Relaxed crystal structures

ZnSbO3 (R3), relaxed in r2SCAN:
{"group": "R3", "cell": {"a": 5.461, "c": 13.784}, "sites": [["Sb", "3a", 0, 0, 0], ["Sb", "3a", 0, 0, 0.2857], ["Zn", "3a", 0, 0, 0.4987], ["Zn", "3a", 0, 0, 0.7711], ["O", "9b", 0.0318, 0.3222, 0.8852], ["O", "9b", 0.034, 0.6182, 0.047]]}

YZn2SbO6 (R3), relaxed in r2SCAN:
{"group": "R3", "cell": {"a": 5.412, "c": 13.764}, "sites": [["Y", "3a", 0, 0, 0], ["Sb", "3a", 0, 0, 0.2798], ["Zn", "3a", 0, 0, 0.4964], ["Zn", "3a", 0, 0, 0.7709], ["O", "9b", 0.0325, 0.3307, 0.8761], ["O", "9b", 0.0329, 0.6288, 0.0411]]}

BiHgO3 (R3), relaxed in r2SCAN:
{"group": "R3", "cell": {"a": 5.927, "c": 14.731}, "sites": [["Bi", "3a", 0, 0, 0], ["Bi", "3a", 0, 0, 0.2946], ["Hg", "3a", 0, 0, 0.5214], ["Hg", "3a", 0, 0, 0.7665], ["O", "9b", 0.0426, 0.3253, 0.895], ["O", "9b", 0.0533, 0.6604, 0.0542]]}

CdSbO3 (R3), relaxed in r2SCAN:
{"group": "R3", "cell": {"a": 5.668, "c": 14.584}, "sites": [["Sb", "3a", 0, 0, 0], ["Sb", "3a", 0, 0, 0.2957], ["Cd", "3a", 0, 0, 0.5117], ["Cd", "3a", 0, 0, 0.7784], ["O", "9b", 0.0523, 0.3292, 0.8965], ["O", "9b", 0.0475, 0.6419, 0.0481]]}
